Relaxed structures from a DFT study of a free-standing (010) film of 8 cation layers cut from antipolar orthorhombic (Pbca) ZrO2; indexed on a 10.1 × 5.3 × 5.1 Å cell, bare

They can include metastable forms, forms that only their symmetry keeps from distorting, and reference structures, such as a clean host or a free molecule. Many lattices were held, and may come from another functional. Learned potentials proposed many of the starting structures, and made any amorphous part.

A film (64 O and 32 Zr atoms), relaxed in r2SCAN+rVV10:
96
Lattice="5.0853 0 0 0 10.0684 0 0 0 34.5" pbc="T T F"
O 2.471 4.907 7.009
O 0.07 9.941 7.01
O 2.451 2.15 7.076
O 0.09 7.184 7.077
Zr 1.228 1.023 8.079
Zr 1.313 6.057 8.079
Zr 3.294 3.534 8.194
Zr 4.333 8.568 8.194
O 4.76 2.176 8.783
O 2.867 7.21 8.784
O 4.957 4.842 9.171
O 2.671 9.877 9.17
O 2.401 4.863 9.585
O 0.141 9.898 9.586
O 2.208 2.358 9.764
O 0.333 7.392 9.764
Zr 3.848 1.133 10.434
Zr 3.778 6.167 10.435
Zr 1.177 3.848 10.88
Zr 1.364 8.882 10.88
O 4.451 2.894 11.37
O 3.176 7.929 11.371
O 0.031 0.212 11.988
O 2.569 0.25 12.001
O 2.511 5.246 11.987
O 5.058 5.284 12.001
O 1.884 2.884 12.595
O 0.657 7.918 12.594
Zr 3.784 3.875 13.119
Zr 3.843 8.91 13.119
Zr 1.247 1.151 13.482
Zr 1.294 6.185 13.482
O 4.425 2.114 13.975
O 3.202 7.148 13.975
O 0.011 4.804 14.538
O 2.53 9.838 14.538
O 2.552 4.795 14.69
O 5.074 9.829 14.69
O 1.881 2.113 15.274
O 0.66 7.147 15.274
Zr 3.795 1.165 15.753
Zr 3.832 6.199 15.753
Zr 1.253 3.87 16.118
Zr 1.288 8.905 16.118
O 4.425 2.923 16.595
O 3.201 7.957 16.595
O 0.008 0.229 17.197
O 2.534 5.263 17.197
O 2.55 0.229 17.303
O 5.076 5.263 17.303
O 1.883 2.923 17.906
O 0.659 7.957 17.906
Zr 3.796 3.871 18.383
Zr 3.831 8.905 18.382
Zr 1.252 1.165 18.747
Zr 1.289 6.2 18.747
O 4.424 2.113 19.227
O 3.203 7.147 19.227
O 0.01 4.795 19.81
O 2.532 9.83 19.81
O 2.553 4.804 19.962
O 5.073 9.838 19.962
O 1.882 2.115 20.526
O 0.659 7.149 20.526
Zr 3.79 1.151 21.018
Zr 3.837 6.185 21.018
Zr 1.241 3.876 21.381
Zr 1.3 8.91 21.381
O 4.427 2.885 21.906
O 3.2 7.919 21.906
O 2.573 0.213 22.513
O 0.026 0.251 22.499
O 5.054 5.247 22.513
O 2.515 5.285 22.499
O 1.908 2.895 23.13
O 0.633 7.929 23.129
Zr 3.72 3.848 23.621
Zr 3.907 8.882 23.62
Zr 1.305 1.134 24.066
Zr 1.236 6.168 24.066
O 4.751 2.358 24.736
O 2.876 7.393 24.736
O 4.944 4.864 24.915
O 2.684 9.899 24.914
O 2.414 4.843 25.33
O 0.128 9.878 25.331
O 2.217 2.177 25.717
O 0.324 7.211 25.716
Zr 0.752 3.535 26.307
Zr 1.79 8.569 26.306
Zr 3.77 1.024 26.422
Zr 3.857 6.059 26.421
O 4.992 2.153 27.424
O 2.636 7.187 27.424
O 5.016 4.911 27.491
O 2.611 9.945 27.491

A film (64 O and 32 Zr atoms), relaxed in r2SCAN+rVV10:
96
Lattice="5.0853 0 0 0 10.0684 0 0 0 34.5" pbc="T T F"
O 2.681 0.017 6.987
O 4.933 5.052 6.988
O 2.208 2.879 7.269
O 0.323 7.913 7.269
Zr 3.798 3.835 8.019
Zr 3.818 8.87 8.018
Zr 1.578 1.252 8.18
Zr 0.953 6.287 8.18
O 4.7 2.139 8.601
O 2.917 7.173 8.601
O 2.434 4.884 9.33
O 0.097 9.918 9.331
O 4.99 4.865 9.501
O 2.627 9.9 9.501
O 2.131 2.251 9.954
O 0.402 7.285 9.954
Zr 3.92 1.172 10.49
Zr 3.698 6.206 10.49
Zr 1.236 3.903 10.848
Zr 1.296 8.937 10.849
O 4.495 2.927 11.357
O 3.123 7.961 11.356
O 0.06 0.235 11.919
O 2.473 5.269 11.918
O 2.609 0.278 12.095
O 5.009 5.312 12.095
O 1.896 2.938 12.649
O 0.636 7.972 12.649
Zr 3.79 3.882 13.143
Zr 3.828 8.916 13.143
Zr 1.285 1.183 13.503
Zr 1.247 6.217 13.503
O 4.44 2.133 13.976
O 3.177 7.167 13.976
O 5.08 4.816 14.594
O 2.537 9.85 14.594
O 2.538 4.826 14.684
O 5.08 9.86 14.684
O 1.897 2.132 15.291
O 0.635 7.166 15.291
Zr 3.803 1.173 15.771
Zr 3.814 6.207 15.771
Zr 1.246 3.887 16.131
Zr 1.285 8.921 16.131
O 4.426 2.932 16.613
O 3.19 7.966 16.614
O 0.009 0.237 17.208
O 2.522 5.271 17.208
O 2.553 0.243 17.327
O 5.063 5.277 17.327
O 1.876 2.934 17.925
O 0.654 7.968 17.924
Zr 3.789 3.877 18.401
Zr 3.827 8.911 18.401
Zr 1.252 1.175 18.767
Zr 1.279 6.209 18.767
O 4.419 2.121 19.245
O 3.196 7.156 19.245
O 0.002 4.803 19.832
O 2.528 9.837 19.832
O 2.546 4.814 19.98
O 5.069 9.848 19.98
O 1.878 2.124 20.545
O 0.651 7.158 20.545
Zr 3.786 1.159 21.038
Zr 3.83 6.193 21.038
Zr 1.235 3.885 21.401
Zr 1.294 8.92 21.402
O 4.422 2.893 21.926
O 3.193 7.927 21.927
O 2.568 0.221 22.534
O 0.02 0.259 22.519
O 2.509 5.293 22.519
O 5.047 5.256 22.534
O 1.902 2.903 23.151
O 0.627 7.938 23.15
Zr 3.714 3.856 23.641
Zr 3.9 8.89 23.641
Zr 1.299 1.143 24.087
Zr 1.229 6.177 24.087
O 4.744 2.366 24.757
O 2.869 7.401 24.758
O 4.937 4.872 24.936
O 2.677 9.906 24.936
O 2.408 4.852 25.351
O 0.121 9.886 25.352
O 2.21 2.185 25.739
O 0.318 7.219 25.738
Zr 0.745 3.544 26.328
Zr 1.783 8.578 26.328
Zr 3.763 1.033 26.444
Zr 3.85 6.067 26.443
O 4.984 2.162 27.446
O 2.63 7.197 27.446
O 5.01 4.919 27.513
O 2.603 9.953 27.513

A film (64 O and 32 Zr atoms), relaxed in r2SCAN+rVV10:
96
Lattice="5.0853 0 0 0 10.0684 0 0 0 34.7" pbc="T T F"
O 1.842 6.914 7.002
O 4.56 4.713 7.102
O 1.773 9.815 7.112
O 2.001 2.718 7.369
Zr 2.674 8.328 8.045
Zr 0.639 5.885 8.151
Zr 3.462 3.607 8.282
Zr 1.335 1.153 8.42
O 4.266 7.196 8.742
O 4.58 2.034 8.841
O 2.197 4.926 9.339
O 2.662 9.895 9.544
O 1.716 7.39 9.693
O 4.762 4.796 9.772
O 0.183 9.898 9.754
O 2.172 2.334 10.073
Zr 3.477 6.26 10.538
Zr 3.914 1.069 10.684
Zr 1.133 3.872 11.025
Zr 1.403 8.983 11.092
O 3.422 8.013 11.529
O 4.511 2.837 11.587
O 2.41 5.254 12.013
O 0.05 0.232 12.236
O 2.596 0.247 12.241
O 4.965 5.304 12.286
O 1.891 2.929 12.822
O 0.761 7.916 12.764
Zr 3.776 3.867 13.302
Zr 3.886 8.891 13.359
Zr 1.271 1.19 13.696
Zr 1.233 6.161 13.679
O 3.212 7.125 14.138
O 4.441 2.142 14.195
O 2.523 4.806 14.848
O 5.065 4.788 14.787
O 2.55 9.845 14.753
O 0.012 9.845 14.897
O 0.638 7.162 15.444
O 1.894 2.119 15.496
Zr 3.812 6.19 15.941
Zr 3.804 1.165 15.963
Zr 1.239 3.873 16.316
Zr 1.297 8.906 16.319
O 4.429 2.917 16.815
O 3.201 7.957 16.786
O 0.013 0.226 17.403
O 2.521 5.259 17.381
O 2.555 0.229 17.511
O 5.063 5.271 17.511
O 1.877 2.927 18.118
O 0.66 7.952 18.099
Zr 3.789 3.869 18.587
Zr 3.832 8.901 18.585
Zr 1.28 6.196 18.95
Zr 1.252 1.168 18.952
O 4.421 2.114 19.435
O 3.2 7.143 19.423
O 0.003 4.793 20.017
O 2.53 9.827 20.014
O 2.546 4.806 20.164
O 5.07 9.836 20.164
O 1.879 2.112 20.734
O 0.653 7.15 20.724
Zr 3.787 1.15 21.222
Zr 3.831 6.184 21.221
Zr 1.236 3.874 21.586
Zr 1.296 8.91 21.584
O 4.423 2.884 22.111
O 3.195 7.918 22.107
O 2.569 0.211 22.718
O 0.022 0.25 22.703
O 5.048 5.248 22.718
O 2.51 5.284 22.703
O 1.904 2.895 23.336
O 0.628 7.928 23.332
Zr 3.715 3.848 23.825
Zr 3.902 8.882 23.823
Zr 1.301 1.134 24.272
Zr 1.231 6.168 24.271
O 4.746 2.359 24.941
O 2.871 7.393 24.939
O 4.939 4.864 25.121
O 2.68 9.898 25.12
O 2.41 4.844 25.536
O 0.124 9.879 25.536
O 2.211 2.177 25.922
O 0.321 7.212 25.92
Zr 0.747 3.537 26.513
Zr 1.786 8.571 26.512
Zr 3.766 1.026 26.626
Zr 3.853 6.06 26.625
O 4.987 2.154 27.629
O 2.632 7.189 27.628
O 5.011 4.913 27.698
O 2.606 9.946 27.697

A film (64 O and 32 Zr atoms), relaxed in r2SCAN+rVV10:
96
Lattice="5.0853 0 0 0 10.0684 0 0 0 34.6" pbc="T T F"
O 4.938 5.023 7.021
O 2.688 10.057 7.021
O 2.213 2.849 7.301
O 0.328 7.883 7.301
Zr 3.802 3.806 8.052
Zr 3.825 8.841 8.052
Zr 1.585 1.223 8.213
Zr 0.957 6.257 8.213
O 4.706 2.112 8.636
O 2.921 7.146 8.635
O 2.438 4.857 9.362
O 0.104 9.891 9.362
O 4.993 4.84 9.534
O 2.634 9.875 9.534
O 2.136 2.226 9.986
O 0.407 7.26 9.987
Zr 3.926 1.15 10.522
Zr 3.702 6.184 10.522
Zr 1.241 3.877 10.881
Zr 1.301 8.911 10.881
O 4.499 2.905 11.389
O 3.129 7.939 11.389
O 0.067 0.214 11.95
O 2.476 5.248 11.949
O 2.615 0.257 12.128
O 5.013 5.291 12.128
O 1.903 2.918 12.681
O 0.64 7.952 12.681
Zr 3.795 3.865 13.175
Zr 3.834 8.9 13.176
Zr 1.293 1.164 13.535
Zr 1.251 6.198 13.535
O 4.449 2.117 14.008
O 3.18 7.151 14.008
O 5.085 4.8 14.628
O 2.545 9.835 14.628
O 2.542 4.808 14.713
O 0.002 9.842 14.713
O 1.905 2.116 15.323
O 0.64 7.15 15.324
Zr 3.815 1.16 15.801
Zr 3.815 6.194 15.801
Zr 1.251 3.87 16.163
Zr 1.294 8.904 16.162
O 4.433 2.919 16.645
O 3.197 7.953 16.645
O 0.023 0.227 17.234
O 2.522 5.261 17.234
O 2.566 0.227 17.366
O 5.065 5.261 17.366
O 1.891 2.919 17.955
O 0.655 7.953 17.955
Zr 3.794 3.87 18.437
Zr 3.836 8.904 18.437
Zr 1.272 1.16 18.799
Zr 1.273 6.194 18.799
O 4.448 2.116 19.277
O 3.183 7.15 19.276
O 0 4.808 19.887
O 2.546 9.842 19.887
O 2.543 4.8 19.972
O 0.003 9.834 19.972
O 1.908 2.116 20.592
O 0.639 7.15 20.592
Zr 3.836 1.164 21.065
Zr 3.795 6.198 21.065
Zr 1.253 3.865 21.425
Zr 1.293 8.899 21.424
O 4.447 2.917 21.92
O 3.184 7.951 21.919
O 0.074 0.256 22.472
O 2.472 5.29 22.472
O 2.611 0.214 22.65
O 5.02 5.248 22.651
O 1.958 2.904 23.211
O 0.588 7.938 23.211
Zr 3.786 3.876 23.719
Zr 3.846 8.911 23.719
Zr 1.386 1.149 24.078
Zr 1.161 6.183 24.078
O 4.681 2.225 24.614
O 2.952 7.259 24.614
O 2.453 4.84 25.066
O 0.094 9.873 25.065
O 4.983 4.856 25.238
O 2.649 9.891 25.238
O 2.167 2.111 25.964
O 0.382 7.145 25.965
Zr 4.131 1.222 26.388
Zr 3.503 6.256 26.387
Zr 1.263 3.805 26.548
Zr 1.286 8.839 26.547
O 4.759 2.848 27.299
O 2.875 7.883 27.298
O 2.4 5.021 27.579
O 0.151 10.056 27.579
